Relaxed structures: amorphous SiO2/HfO2 with an oxide layer of 50% Pb and 50% Zr

Each slab has the added oxide between SiO2 below and HfO2 above. Learned potentials melted, quenched and relaxed it. DFT then relaxed only its middle, for up to 12 steps.

A slab (Hf24O108Pb4Si24Zr4), relaxed in r2SCAN:
164
Lattice="10.5 0 0 0 10.5 0 0 0 29" pbc="T T F"
O 1.267 0.123 5.052
O 6.557 0.323 5.246
O 2.345 2.781 5.224
O 0.49 7.967 5.156
O 9.202 10.196 5.293
O 3.813 0.568 5.364
O 9.549 5.747 5.544
Si 0.176 9.542 5.624
Si 2.338 1.19 5.681
O 1.743 5.409 5.709
O 5.148 8.707 5.653
O 7.135 4.186 5.87
O 4.388 4.452 5.937
Si 0.481 6.482 5.942
Si 5.132 10.328 5.909
O 7.004 6.656 5.965
Si 2.765 4.144 6.079
Si 8.097 5.47 6.245
Si 7.849 10.387 6.177
Si 6.256 7.944 6.584
Si 5.749 4.013 6.76
O 7.51 8.94 6.848
O 0.181 9.492 7.238
O 1.971 1.234 7.265
O 5.652 2.505 7.314
O 7.8 0.941 7.439
O 5.297 0.058 7.535
O 0.517 6.892 7.516
O 2.685 3.723 7.649
O 8.501 5.274 7.821
O 5.387 7.601 7.915
Si 6.307 1.23 8.086
O 5.978 4.854 8.151
Si 0.326 8.301 8.306
Si 2.272 2.344 8.394
Si 7.374 5.108 8.974
O 0.858 2.395 9.212
O 9.556 8.26 9.309
O 1.633 8.547 9.265
O 3.427 2.064 9.472
Si 5.67 7.35 9.492
O 6.287 1.364 9.671
O 7.028 6.482 9.754
O 7.908 3.998 9.986
O 4.391 6.642 10.175
O 5.977 8.725 10.312
Si 0.501 2.793 10.741
O 2.619 0.001 10.762
O 0.35 4.379 10.814
Si 1.871 9.108 10.776
Si 9.729 8.166 10.918
Si 3.097 1.507 10.961
O 9.525 2.3 11.244
Si 6.082 1.431 11.278
O 10.343 6.767 11.368
O 0.359 9.264 11.416
Si 8.283 3.395 11.455
O 2.353 5.652 11.534
O 1.817 2.292 11.617
Si 3.54 6.716 11.553
O 8.337 8.542 11.619
O 4.518 1.571 11.727
O 2.82 8.165 11.665
Si 6.79 9.036 11.676
O 6.754 0.118 11.919
O 6.918 2.636 11.909
Si 0.769 5.521 11.871
O 8.575 4.47 12.579
O 4.478 6.433 12.834
O 6.135 8.414 12.996
O 0.534 5.249 13.426
Si 5.589 7.114 13.801
Pb 9.642 9.52 14.091
O 6.826 6.156 14.222
Zr 8.978 5.517 14.271
O 9.488 7.352 14.332
O 1.196 9.257 14.816
O 5.037 7.523 15.264
Pb 1.329 3.088 15.471
Pb 1.373 6.578 15.629
O 10.251 4.937 15.84
O 10.27 0.979 16.036
O 7.825 4.763 16.022
O 7.634 1.444 16.077
Pb 6.286 9.911 16.1
O 2.563 4.725 16.25
Hf 6.427 6.389 16.393
Zr 1.33 10.321 16.42
O 2.803 1.145 16.469
Zr 6.642 3.085 16.534
O 7.614 8.112 16.523
O 5.256 4.67 16.565
Hf 9.143 1.196 17.709
O 10.478 3.016 17.697
Zr 9.335 4.797 17.72
O 5.335 2.314 17.821
O 10.237 9.711 17.822
Hf 3.649 4.863 17.93
O 10.231 6.7 17.865
O 5.075 6.807 17.973
O 4.914 9.877 18.077
O 7.855 3.091 18.16
O 7.663 6.219 18.196
O 2.502 6.6 18.213
O 2.337 9.806 18.245
O 7.717 10.146 18.186
Hf 8.78 8.198 18.336
Hf 3.628 1.195 18.448
O 2.729 3.051 18.402
Hf 3.738 8.237 18.734
O 10.302 1.207 19.469
O 5.081 4.609 19.452
Hf 1.055 3.037 19.6
O 10.301 4.745 19.564
Hf 6.351 2.912 19.742
Hf 6.273 6.31 19.734
Hf 0.967 6.479 19.673
Hf 0.843 9.938 19.731
Hf 6.289 10.071 19.733
O 10.243 8.22 19.912
O 4.998 1.185 19.99
O 7.563 8.193 20.002
O 2.264 1.165 20.092
O 5.065 8.213 20.131
O 7.518 1.24 20.202
O 2.233 4.801 20.151
O 2.288 8.213 20.201
O 7.444 4.67 20.267
O 1.122 2.963 21.818
O 6.368 2.968 21.823
O 1.113 6.467 21.822
O 6.365 6.462 21.808
O 1.115 9.957 21.824
O 6.368 9.958 21.817
O 3.646 2.961 22.017
O 8.895 2.965 22.011
O 3.639 6.462 22.01
O 8.893 6.465 22.021
O 3.643 9.96 22.011
O 8.894 9.966 22.024
Hf 2.531 1.211 22.303
Hf 7.782 1.215 22.307
Hf 2.53 4.712 22.301
Hf 7.779 4.715 22.302
Hf 2.525 8.212 22.305
Hf 7.781 8.214 22.302
Hf 5.114 2.962 23.406
Hf 10.365 2.964 23.4
Hf 5.116 6.461 23.393
Hf 10.364 6.464 23.409
Hf 5.114 9.959 23.399
Hf 10.366 9.963 23.411
O 1.159 1.214 23.773
O 3.968 1.21 23.83
O 6.407 1.211 23.774
O 9.219 1.22 23.835
O 1.159 4.715 23.773
O 3.967 4.713 23.827
O 6.408 4.719 23.774
O 9.217 4.712 23.831
O 1.158 8.214 23.783
O 3.967 8.212 23.826
O 6.407 8.208 23.77
O 9.216 8.215 23.836

A slab (Hf24O108Pb4Si24Zr4), relaxed in r2SCAN:
164
Lattice="10.5 0 0 0 10.5 0 0 0 30" pbc="T T F"
O 7.506 3.908 5.394
O 5.923 6.235 5.584
O 10.264 2.8 5.672
Si 8.931 3.667 6.18
O 4.933 3.802 6.227
Si 6.281 4.722 6.155
O 3.517 6.931 6.213
O 5.306 8.948 6.226
O 1.143 0.468 6.302
O 2.437 2.69 6.308
Si 5.055 7.336 6.449
O 4.754 1.205 6.519
O 9.44 5.187 6.49
Si 0.943 2.064 6.587
O 1.452 8.335 6.708
Si 3.985 2.627 6.856
O 1.377 5.684 7.033
Si 2.263 7.018 7.216
Si 4.836 10.209 7.184
Si 1.723 9.815 7.287
O 8.547 2.899 7.563
O 6.855 5.044 7.645
O 3.308 9.922 7.612
Si 10.419 5.594 7.711
O 5.298 7.05 8.037
O 0.447 2.175 8.157
O 3.798 2.827 8.461
O 10.167 6.987 8.488
O 5.816 10.239 8.49
Si 6.586 6.3 8.629
Si 9.658 3 8.742
O 7.691 7.498 8.694
O 1.031 9.946 8.708
O 2.628 7.058 8.796
O 10.247 4.505 8.894
Si 9.05 7.45 9.546
Si 5.885 0.481 9.978
Si 3.597 2.368 10.002
O 9.497 8.906 10.022
O 9.223 2.373 10.128
Si 0.529 9.395 10.13
O 6.73 1.89 10.163
O 6.135 5.981 10.158
O 4.364 0.969 10.285
Si 2.658 7.187 10.379
O 2.11 2.093 10.619
O 8.912 6.427 10.745
O 4.207 3.611 10.819
O 4.133 7.689 10.824
O 1.491 8.243 10.774
O 2.475 5.707 11.027
Si 7.908 2.571 11.053
O 6.442 10.013 11.133
O 0.438 0.11 11.157
Si 5.365 6.763 11.369
O 7.869 4.138 11.481
Si 1.325 1.277 11.772
Si 3.511 4.707 11.793
Si 8.918 5.352 11.947
O 10.402 4.827 12.222
O 4.742 5.613 12.34
O 6.285 7.706 12.252
O 8.11 1.767 12.463
Si 6.826 9.214 12.501
O 0.235 2.21 12.567
O 2.762 3.859 12.924
O 8.382 9.053 12.859
O 2.193 0.61 12.98
O 8.392 6.124 13.277
Si 9.357 2.035 13.458
Zr 0.941 4.188 13.845
O 6.051 9.85 13.818
Pb 3.83 1.842 14.09
O 9.347 3.405 14.33
Zr 9.1 7.85 14.347
O 9.583 0.854 14.531
O 1.488 5.864 14.538
Zr 1.113 0.145 14.854
O 1.746 2.511 14.912
O 0.324 8.807 14.921
Pb 7.794 4.855 15.323
Si 6.48 9.634 15.407
O 7.573 8.426 15.481
O 2.852 0.46 15.742
O 9.401 6.297 15.697
O 7.224 0.474 15.974
O 5.192 9.285 16.338
Pb 0.951 6.452 16.479
Zr 8.883 1.347 16.642
O 0.426 0.914 16.708
Hf 2.185 2.164 16.946
O 0.983 3.966 16.932
O 3.873 3.205 17.113
O 8.335 3.166 17.111
Hf 4.538 9.43 18.202
O 3.102 0.404 18.401
O 8.922 0.368 18.482
Pb 0.855 9.246 18.499
O 6.106 0.08 18.749
O 6.135 2.791 18.731
O 6.179 5.246 18.661
O 9.498 5.392 18.71
O 9.291 8.159 18.655
Hf 4.474 4.021 18.791
O 2.648 5.219 18.807
Hf 0.742 4.247 18.867
O 5.974 8.048 18.928
O 1.85 2.555 19.028
Hf 7.878 3.873 19.034
O 3.266 8.068 19.049
Hf 7.669 9.191 19.181
O 9.807 2.914 19.357
Hf 2.724 1.194 20.234
Hf 5.976 1.443 20.241
Hf 6.222 6.519 20.24
Hf 2.543 6.628 20.232
Hf 9.569 6.761 20.205
Hf 9.408 1.261 20.297
O 4.213 2.639 20.304
O 0.842 7.773 20.26
O 0.798 0.334 20.596
O 7.742 2.487 20.561
O 0.821 5.29 20.715
O 7.829 5.261 20.698
O 4.4 5.598 20.68
O 7.821 7.799 20.66
O 4.359 0.044 20.766
O 7.808 10.472 20.773
O 2.579 1.244 22.396
O 6.079 1.248 22.396
O 9.58 1.244 22.397
O 2.578 6.492 22.38
O 6.075 6.496 22.379
O 9.581 6.492 22.383
O 2.579 3.962 22.581
O 6.08 3.967 22.583
O 9.582 3.963 22.579
O 2.578 9.217 22.587
O 6.08 9.221 22.591
O 9.578 9.217 22.587
Hf 0.831 5.079 22.862
Hf 4.329 5.079 22.861
Hf 7.832 5.079 22.86
Hf 0.829 10.331 22.879
Hf 4.329 10.331 22.878
Hf 7.83 10.333 22.88
Hf 2.579 2.494 23.978
Hf 6.08 2.497 23.978
Hf 9.581 2.497 23.977
Hf 2.578 7.738 23.969
Hf 6.078 7.739 23.969
Hf 9.578 7.74 23.97
O 0.832 6.443 24.339
O 4.327 6.442 24.337
O 7.827 6.444 24.333
O 0.832 1.197 24.355
O 4.33 1.197 24.354
O 7.83 1.199 24.355
O 0.829 3.641 24.396
O 4.328 3.64 24.394
O 7.832 3.642 24.393
O 0.827 8.885 24.4
O 4.327 8.883 24.398
O 7.829 8.885 24.402

A slab (Hf24O108Pb4Si24Zr4), relaxed in r2SCAN:
164
Lattice="10.5 0 0 0 10.5 0 0 0 29" pbc="T T F"
O 0.204 5.249 5.054
O 2.096 7.242 5.188
O 9.776 2.42 5.309
O 10 7.893 5.41
O 7.37 8.236 5.393
O 7.091 1.838 5.455
O 4.869 7.239 5.523
O 8.949 10.359 5.518
Si 0.604 6.722 5.675
Si 8.625 1.405 5.941
Si 10.411 3.842 5.891
Si 3.409 7.758 6.032
Si 8.78 8.806 5.991
O 4.255 3.054 6.059
O 3.461 9.398 6.057
Si 6.324 7.329 6.245
Si 5.748 2.313 6.342
O 7.015 5.874 6.434
O 1.421 3.504 6.474
O 9.135 4.276 6.804
O 5.224 0.851 6.863
Si 2.862 2.906 6.981
Si 3.783 0.12 7.088
O 2.651 1.291 7.05
O 6.499 3.457 7.214
Si 7.624 4.631 7.258
O 0.657 6.54 7.292
O 3.221 7.095 7.51
O 8.755 1.414 7.584
O 8.639 8.682 7.64
O 6.136 8.044 7.709
Si 1.826 6.92 8.334
O 3.176 3.6 8.439
O 3.758 9.966 8.549
Si 7.291 8.768 8.599
O 7.843 4.937 8.822
O 7.026 10.352 8.847
O 1.591 8.377 9.01
Si 8.249 0.947 9.058
O 1.74 5.707 9.393
Si 2.688 4.438 9.728
Si 2.833 9.239 9.666
O 7.953 2.367 9.79
O 9.259 0.032 9.971
Si 7.799 3.956 10.147
O 7.728 8.298 10.1
O 4.011 5.138 10.311
O 3.602 8.163 10.592
O 2.24 10.446 10.574
O 6.339 4.161 10.772
O 1.986 3.519 10.858
Si 8.919 9.207 10.891
O 8.838 4.421 11.342
O 10.13 8.294 11.309
Si 4.95 4.501 11.442
Pb 5.351 8.485 11.89
Si 2.804 0.125 12.091
O 4.269 3.164 12.055
Pb 1.258 7.183 12.159
O 4.375 10.394 12.236
Si 2.633 3.097 12.321
O 8.185 9.786 12.256
O 5.016 5.651 12.591
O 2.287 1.551 12.667
O 7.521 2.858 12.921
Si 8.393 4.231 12.928
O 1.985 9.441 12.936
O 7.446 5.504 13.391
O 2.205 4.119 13.456
Si 8.686 9.807 13.797
Si 5.928 5.531 13.961
O 10.24 10.347 14.003
O 9.468 4.208 14.125
Si 1.129 9.501 14.346
Zr 6.514 2.216 14.481
O 0.718 7.947 14.55
O 8.425 8.396 14.539
O 7.891 0.44 14.679
O 5.55 4.098 14.667
O 4.928 1.116 14.797
O 5.52 6.762 14.881
Pb 3.088 4.688 15.383
O 2.104 10.147 15.445
Zr 9.652 7.607 16.042
Zr 3.516 0.969 16.146
O 7.631 2.636 16.065
Pb 6.18 8.466 16.091
O 10.375 2.413 16.209
O 2.608 2.639 16.241
Zr 9.385 4.109 16.175
O 0.059 5.812 16.234
Hf 9.195 0.835 16.359
O 10.109 9.538 16.526
O 7.81 7.053 16.965
O 5.01 1.171 17.717
O 7.875 0.835 17.834
O 7.938 4.293 17.861
O 5.228 7.422 17.92
O 2.37 7.756 17.94
O 2.462 0.611 17.966
O 5.354 4.225 18.017
O 10.495 4.168 18.074
O 2.463 4.38 18.061
O 10.35 7.654 18.107
O 10.463 0.822 18.189
Hf 6.601 2.49 18.225
Hf 1.38 2.525 18.253
Hf 6.54 5.91 18.3
Hf 1.22 9.456 18.328
Hf 1.309 6.029 18.41
Hf 4.025 0.663 19.536
Hf 3.93 4.267 19.548
Hf 3.968 7.814 19.504
Hf 9.035 0.651 19.619
Hf 9.195 4.202 19.614
O 8.047 9.404 19.608
O 2.839 2.472 19.654
O 8.013 2.492 19.733
O 8.012 6.069 19.689
Hf 9.086 7.791 19.684
O 2.724 9.474 19.734
O 2.826 6.065 19.808
O 5.381 2.433 19.97
O 0.113 2.583 20.026
O 0.082 5.925 20.035
O 5.359 5.934 20.017
O 0.068 9.459 20.012
O 5.199 9.517 20.008
O 4.181 0.734 21.68
O 9.433 0.735 21.679
O 4.181 4.234 21.682
O 9.432 4.233 21.677
O 4.182 7.733 21.678
O 9.431 7.74 21.678
O 1.461 0.738 21.874
O 6.711 0.732 21.879
O 1.46 4.237 21.876
O 6.708 4.231 21.876
O 1.459 7.739 21.871
O 6.71 7.735 21.877
Hf 0.346 2.487 22.162
Hf 5.595 2.481 22.165
Hf 0.346 5.989 22.159
Hf 5.596 5.983 22.164
Hf 0.343 9.489 22.16
Hf 5.595 9.484 22.165
Hf 2.929 0.735 23.265
Hf 8.183 0.733 23.267
Hf 2.932 4.236 23.267
Hf 8.183 4.232 23.263
Hf 2.929 7.737 23.262
Hf 8.182 7.736 23.265
O 4.226 2.484 23.639
O 9.477 2.487 23.635
O 4.228 5.988 23.638
O 9.478 5.988 23.632
O 4.22 9.484 23.633
O 9.474 9.489 23.635
O 1.784 2.488 23.691
O 7.036 2.484 23.692
O 1.786 5.989 23.686
O 7.038 5.983 23.687
O 1.779 9.488 23.69
O 7.031 9.484 23.698

A slab (Hf24O108Pb4Si24Zr4), relaxed in r2SCAN:
164
Lattice="10.5 0 0 0 10.5 0 0 0 29" pbc="T T F"
O 7.592 0.254 5.027
O 5.003 0.852 5.018
O 8.409 8.034 5.033
O 2.281 0.068 5.304
O 10.147 10.115 5.253
O 7.334 5.437 5.405
O 4.732 4.597 5.468
O 6.743 2.852 5.573
Si 8.635 9.6 5.555
Si 6.46 1.243 5.688
O 2.041 4.934 5.741
Si 3.574 0.929 5.816
O 3.147 2.494 5.771
O 9.927 5.965 5.838
Si 8.407 6.592 5.863
Si 6.264 4.363 6.023
Si 3.355 4.049 6.156
Si 0.918 10.482 6.202
Si 0.693 5.272 6.609
O 0.814 1.424 6.925
O 8.428 9.501 7.164
O 3.861 0.274 7.292
O 6.341 0.931 7.28
O 0.218 3.897 7.274
O 7.872 6.981 7.355
O 0.94 9.397 7.406
O 5.873 8.886 7.471
O 6.105 4.55 7.655
O 3.555 4.084 7.782
O 1.153 6.205 7.837
Si 7.405 8.448 7.86
Si 5.293 10.36 7.933
Si 0.314 2.493 8.015
Si 1.149 7.894 8.197
O 9.287 2.164 8.408
Si 4.897 4.13 8.695
O 2.574 8.089 8.988
O 1.386 2.43 9.206
O 10.451 8.024 9.298
O 7.573 8.665 9.448
O 5.244 10.417 9.522
O 5.288 2.878 9.599
O 10.402 0.172 9.774
Si 9.363 1.434 9.893
O 4.304 5.218 9.857
O 7.985 0.74 10.406
Si 10.484 9.197 10.424
Si 2.69 8.13 10.601
Si 7.8 9.618 10.732
Si 1.198 2.767 10.784
O 10.038 2.528 10.939
O 1.813 4.268 10.906
Si 3.202 5.139 11.065
Si 5.06 10.039 11.07
O 4.009 8.824 11.172
O 1.406 8.986 11.185
O 2.607 6.658 11.253
O 9.191 9.094 11.406
O 6.495 9.518 11.662
O 1.916 1.777 11.808
Pb 5.833 2.945 11.765
O 4.619 0.819 11.912
O 3.922 4.624 12.418
Zr 3.116 1.291 13.335
Pb 1.414 7.584 13.65
O 4.597 2.557 13.849
O 9.78 7.039 13.968
O 2.742 10.059 14.294
Pb 9.587 3.546 14.469
Hf 3.732 4.268 14.526
O 2.186 2.624 14.58
O 2.102 5.59 14.611
O 5.202 5.566 14.973
Si 9.13 7.526 15.342
O 7.628 3.501 15.371
O 7.546 6.991 15.481
O 10.194 1.699 15.614
O 9.115 9.163 15.564
Si 2.646 9.679 15.905
O 2.241 8.07 16.022
Si 6.156 6.306 16.057
Pb 6.697 9.607 16.239
O 1.552 0.234 16.529
Hf 1.466 2.396 16.46
O 0.296 4.174 16.481
O 10.131 6.969 16.531
O 2.951 4.132 16.578
Hf 1.7 5.919 16.562
O 4.051 10.234 16.551
Si 6.884 3.571 16.768
Zr 9.744 0.145 16.908
O 5.395 2.947 16.868
O 5.328 7.426 16.895
O 6.532 5.166 17.164
O 7.933 0.599 17.315
O 7.86 3.095 18.026
O 7.995 8.495 18.111
O 0.188 2.102 18.219
O 2.796 2.128 18.192
O 3.236 5.925 18.237
Hf 4.225 3.703 18.388
O 0.669 5.742 18.36
O 0.043 9.308 18.374
Hf 4.007 0.381 18.498
Zr 9.818 4.017 18.486
O 8.627 5.682 18.541
Hf 9.725 7.436 18.599
O 2.875 9.102 18.582
Hf 4.33 7.674 18.682
O 5.47 9.549 18.861
O 5.239 1.828 19.219
O 5.802 4.221 19.601
Hf 7.088 2.258 19.818
O 5.925 7.248 19.824
Hf 7.182 9.051 19.819
Zr 7.162 5.634 19.905
Hf 1.494 2.096 19.959
Hf 1.918 5.729 19.962
Hf 1.405 9.339 19.98
O 0.561 3.939 20.079
O 0.63 7.45 20.134
O 3.115 3.936 20.216
O 3.005 0.474 20.312
O 7.875 0.451 20.263
O 0.443 0.517 20.39
O 8.365 3.837 20.391
O 3.236 7.287 20.424
O 8.453 7.478 20.406
O 1.947 2.175 22.02
O 7.196 2.178 22.031
O 1.944 5.679 22.024
O 7.191 5.681 22.037
O 1.942 9.17 22.02
O 7.19 9.174 22.032
O 4.476 2.174 22.221
O 9.723 2.176 22.225
O 4.474 5.674 22.218
O 9.72 5.676 22.224
O 4.471 9.172 22.226
O 9.719 9.171 22.229
Hf 3.362 0.422 22.503
Hf 8.611 0.423 22.514
Hf 3.36 3.923 22.502
Hf 8.608 3.924 22.517
Hf 3.357 7.422 22.505
Hf 8.604 7.424 22.519
Hf 0.7 2.172 23.608
Hf 5.945 2.172 23.614
Hf 0.695 5.672 23.61
Hf 5.94 5.673 23.618
Hf 0.699 9.17 23.609
Hf 5.944 9.172 23.618
O 1.993 0.42 23.974
O 4.798 0.424 24.037
O 7.24 0.425 23.985
O 10.053 0.424 24.037
O 1.994 3.919 23.977
O 4.797 3.926 24.034
O 7.24 3.921 23.992
O 10.053 3.926 24.039
O 1.994 7.425 23.984
O 4.797 7.42 24.037
O 7.24 7.428 23.997
O 10.051 7.42 24.041

A slab (Hf24O108Pb4Si24Zr4), relaxed in r2SCAN:
164
Lattice="10.5 0 0 0 10.5 0 0 0 30" pbc="T T F"
O 1.678 7.81 5.476
O 2.26 10.498 5.708
O 1.025 2.388 5.918
O 9.948 6.637 5.941
O 1.518 5.007 5.973
O 4.038 8.484 6.128
O 7.526 5.428 6.247
Si 2.509 8.99 6.234
Si 1.042 6.544 6.257
Si 2.102 1.363 6.583
O 3.497 2.172 6.573
O 5.747 3.474 6.648
O 5.216 6.1 6.608
O 5.687 0.768 6.733
Si 0.705 3.779 6.693
O 9.637 4.157 6.666
Si 9.001 5.64 6.795
Si 6.244 4.941 7.094
Si 4.938 7.596 7.136
Si 4.978 2.168 7.188
O 6.199 8.6 7.408
O 2.074 9.091 7.786
O 1.365 6.654 7.856
Si 6.011 10.142 7.875
O 1.629 1.094 8.132
O 0.963 3.523 8.295
O 8.922 6.267 8.287
O 7.383 0.137 8.542
O 4.189 7.248 8.504
O 9.574 1.588 8.592
O 6.573 4.87 8.701
O 4.911 2.234 8.831
Si 1.471 7.997 8.781
Si 0.591 2.062 8.935
O 4.709 10.22 8.9
O 10.448 8.305 9.208
Si 8.236 1.189 9.41
O 7.489 2.563 9.631
Si 9.338 7.152 9.592
Si 4.403 1.065 9.864
Si 7.073 4.067 10.009
Si 3.86 7.13 10.044
O 2.329 7.716 10.139
O 7.989 7.696 10.227
O 2.864 1.001 10.383
O 0.527 2.371 10.5
O 3.995 5.628 10.618
O 10.228 6.222 10.646
O 8.613 0.358 10.79
O 8.223 4.769 10.854
O 4.665 8.104 11.033
O 5.932 3.909 11.105
O 5.196 1.411 11.276
O 1.996 4.372 11.455
O 0.607 10.431 11.517
Si 9.433 5.335 11.739
Pb 6.829 8.849 11.65
Si 2.037 0.641 11.757
Si 0.958 3.221 11.802
Si 3.385 4.968 11.985
Si 9.582 10.443 12.067
Si 5.45 2.809 12.16
O 10.182 4.022 12.384
O 1.691 2.011 12.635
O 9.357 8.885 12.575
O 2.974 10.147 12.575
O 4.132 3.67 12.67
Hf 3.553 8.227 12.822
O 3.206 6.191 13.041
O 9.01 6.31 12.968
O 9.109 0.885 13.277
O 6.351 2.481 13.45
Si 9.779 7.628 13.589
O 5.329 8.074 13.59
O 0.854 7.384 13.743
O 6.135 10.33 14.475
Zr 7.536 1.096 14.605
Pb 3.57 1.374 14.688
O 3.123 8.531 14.746
O 9.093 7.904 15.026
Zr 2.239 6.664 15.214
O 2.271 4.697 15.409
Zr 5.098 8.77 15.513
Pb 5.892 4.066 15.917
O 8.414 10.27 15.91
O 1.608 1.781 15.973
Si 8.319 8.689 16.218
O 7.321 2.279 16.348
O 4.163 6.921 16.442
O 6.838 8.007 16.375
O 4.268 10.448 16.356
O 4.201 2.724 16.54
O 1.083 7.21 16.65
Pb 0.733 10.352 16.673
Hf 2.098 3.447 16.921
O 8.913 8.418 17.713
Hf 4.252 1.099 18.066
O 0.569 3.97 18.145
O 6.173 5.303 18.131
O 6.178 0.034 18.162
Hf 7.637 1.484 18.232
O 2.65 5.227 18.209
O 2.474 10.478 18.204
O 9.459 0.608 18.288
Hf 4.294 6.45 18.392
O 9.482 5.93 18.524
Hf 0.946 6.598 18.5
O 2.951 2.563 18.727
Zr 7.714 6.917 18.664
O 5.717 2.415 18.938
O 5.692 7.777 19.04
O 2.88 7.63 19.169
O 8.098 3.143 19.292
O 0.521 8.379 19.363
Hf 9.53 9.707 19.745
Hf 6.205 4.132 19.831
Hf 9.743 4.186 19.78
Hf 2.306 9.459 19.848
Hf 2.249 3.948 19.944
Hf 6.167 9.512 19.893
O 7.936 8.33 20.068
O 4.28 10.46 20.147
O 4.38 5.126 20.198
O 7.735 0.379 20.272
O 7.717 5.507 20.328
O 0.891 5.58 20.346
O 0.739 0.135 20.412
O 0.656 2.978 20.476
O 2.538 4.314 21.981
O 6.04 4.315 21.983
O 9.541 4.316 21.985
O 2.54 9.565 21.97
O 6.037 9.567 21.971
O 9.54 9.57 21.969
O 2.539 1.591 22.165
O 6.039 1.591 22.168
O 9.539 1.595 22.166
O 2.54 6.838 22.176
O 6.041 6.839 22.174
O 9.54 6.841 22.165
Hf 0.789 0.476 22.452
Hf 4.288 0.475 22.451
Hf 7.789 0.478 22.451
Hf 0.789 5.724 22.465
Hf 4.29 5.725 22.466
Hf 7.79 5.724 22.466
Hf 2.539 3.057 23.561
Hf 6.039 3.057 23.563
Hf 9.54 3.057 23.564
Hf 2.54 8.313 23.557
Hf 6.041 8.313 23.557
Hf 9.54 8.312 23.552
O 4.288 4.35 23.936
O 7.788 4.35 23.939
O 0.791 4.35 23.937
O 0.788 9.603 23.923
O 4.287 9.604 23.924
O 7.786 9.603 23.92
O 0.789 1.907 23.983
O 4.288 1.908 23.981
O 7.789 1.908 23.985
O 0.785 7.163 23.987
O 4.29 7.163 23.989
O 7.793 7.164 23.986

A slab (Hf24O108Pb4Si24Zr4), relaxed in r2SCAN:
164
Lattice="10.5 0 0 0 10.5 0 0 0 30" pbc="T T F"
O 0.426 2.668 5.399
O 3.056 2.138 5.521
O 5.72 2.302 5.464
O 8.345 2.953 5.552
O 6.562 4.777 6.03
Si 6.883 3.196 6.159
Si 4.426 1.811 6.312
Si 9.728 3.36 6.26
Si 1.737 2.535 6.355
O 10.031 4.957 6.385
O 4.343 6.039 6.354
O 3.531 8.483 6.433
O 1.696 6.511 6.533
O 4.562 0.267 6.689
Si 3.181 6.99 6.934
O 1.871 3.975 7.124
Si 5.746 5.693 7.079
Si 0.891 5.282 7.225
O 1.403 1.349 7.431
O 6.633 6.939 7.567
Si 4.098 9.515 7.555
O 4.299 2.592 7.735
O 6.863 2.815 7.754
O 9.836 2.84 7.814
O 9.449 0.381 8.289
Si 0.095 1.511 8.387
O 5.412 4.876 8.44
O 5.341 8.984 8.444
Si 5.512 3.273 8.554
O 3.284 7.019 8.569
O 7.892 8.933 8.616
O 2.936 9.624 8.707
O 0.522 5.616 8.763
Si 6.588 8.017 8.771
Si 8.528 10.174 9.416
Si 2.701 8.224 9.523
O 0.622 1.643 9.907
O 1.141 7.904 9.86
O 7.415 0.752 9.972
O 5.336 2.977 10.108
Si 0.593 6.382 10.157
O 6.545 7.423 10.258
O 9.31 9.626 10.747
O 9.619 6.234 10.82
O 3.592 8.133 10.855
O 6.598 5.029 11.303
O 1.628 5.766 11.269
O 2.463 0.347 11.424
O 5.213 0.389 11.371
Si 6.711 0.993 11.424
Si 1.202 1.426 11.409
Si 5.745 3.669 11.53
Si 6.58 6.597 11.626
O 6.734 2.487 12.066
O 1.675 2.762 12.13
Si 3.858 0.3 12.288
O 10.448 0.85 12.305
Si 9.301 10.208 12.284
Si 9.343 6.128 12.435
Si 3.938 7.923 12.4
O 7.683 0.158 12.453
O 4.521 4.049 12.473
O 7.892 6.9 12.563
O 5.355 7.137 12.552
Si 1.553 6.169 12.853
O 0.126 6.92 13.088
O 4.045 9.376 13.079
O 9.314 4.693 13.156
O 2.807 7.118 13.208
O 3.844 1.437 13.387
Zr 3.033 3.22 13.608
O 9.418 9.338 13.614
O 1.638 4.913 13.853
Pb 7.292 9.008 14.271
Zr 10.355 3.864 14.742
O 9.336 2.147 15.123
O 1.587 2.65 15.13
O 6.539 0.621 15.189
Pb 6.047 4.801 15.287
O 4.087 3.646 15.377
Pb 0.444 0.476 15.564
O 3.955 0.85 16.192
O 9.854 4.967 16.226
Si 5.387 0.19 16.339
Zr 7.792 1.696 16.447
O 5.514 9.049 16.431
Pb 2.789 6.407 16.501
O 7.471 3.652 16.659
Hf 3.01 2.614 16.84
O 5.09 5.927 17.056
O 9.041 0.336 17.185
O 2.135 4.435 17.424
O 1.636 1.157 17.455
O 7.743 6.749 17.471
O 6.104 0.891 17.646
Hf 6.176 7.784 17.91
Hf 8.816 5.077 17.97
O 4.324 3.074 18.365
O 2.325 6.932 18.57
O 0.101 8.997 18.692
O 3.649 9.182 18.722
O 10.271 3.735 18.792
Hf 5.165 4.933 18.892
O 6.935 9.319 18.942
Zr 1.796 10.265 18.936
O 7.135 4.369 19.069
O 10.047 6.232 19.198
Hf 8.934 10.166 19.178
Hf 1.441 5.135 19.276
O 5.208 6.902 19.459
Hf 5.115 10.427 19.522
O 8.336 1.541 19.724
O 3.18 1.002 19.777
O 0.219 0.725 19.88
O 3.418 4.884 19.851
Hf 3.406 7.664 20.336
Hf 10.275 2.565 20.421
Hf 0.126 7.786 20.423
Hf 3.671 2.817 20.458
Hf 7.068 2.884 20.528
O 5.495 1.553 20.562
O 1.626 3.451 20.729
O 1.819 9.037 20.774
O 9.033 9.032 20.847
O 5.363 4.008 20.922
O 1.656 6.469 20.884
O 4.924 9.136 20.954
O 8.794 3.785 21.055
O 0.015 2.617 22.595
O 3.518 2.617 22.591
O 7.025 2.615 22.595
O 0.015 7.869 22.584
O 3.517 7.869 22.585
O 7.02 7.864 22.587
O 0.013 5.143 22.786
O 3.515 5.142 22.788
O 7.018 5.141 22.787
O 0.015 10.395 22.778
O 3.519 10.395 22.781
O 7.018 10.392 22.776
Hf 1.763 4.028 23.077
Hf 5.266 4.03 23.078
Hf 8.765 4.024 23.081
Hf 1.765 9.281 23.065
Hf 5.267 9.278 23.068
Hf 8.766 9.275 23.064
Hf 0.015 1.36 24.174
Hf 3.518 1.364 24.173
Hf 7.019 1.357 24.174
Hf 0.014 6.616 24.17
Hf 3.513 6.617 24.171
Hf 7.016 6.614 24.173
O 1.768 2.655 24.548
O 5.265 2.656 24.548
O 1.762 7.908 24.537
O 5.262 7.91 24.543
O 8.766 7.907 24.543
O 1.766 0.214 24.593
O 5.271 0.213 24.597
O 8.764 0.209 24.594
O 8.767 2.652 24.556
O 1.763 5.467 24.601
O 5.266 5.469 24.6
O 8.764 5.465 24.604
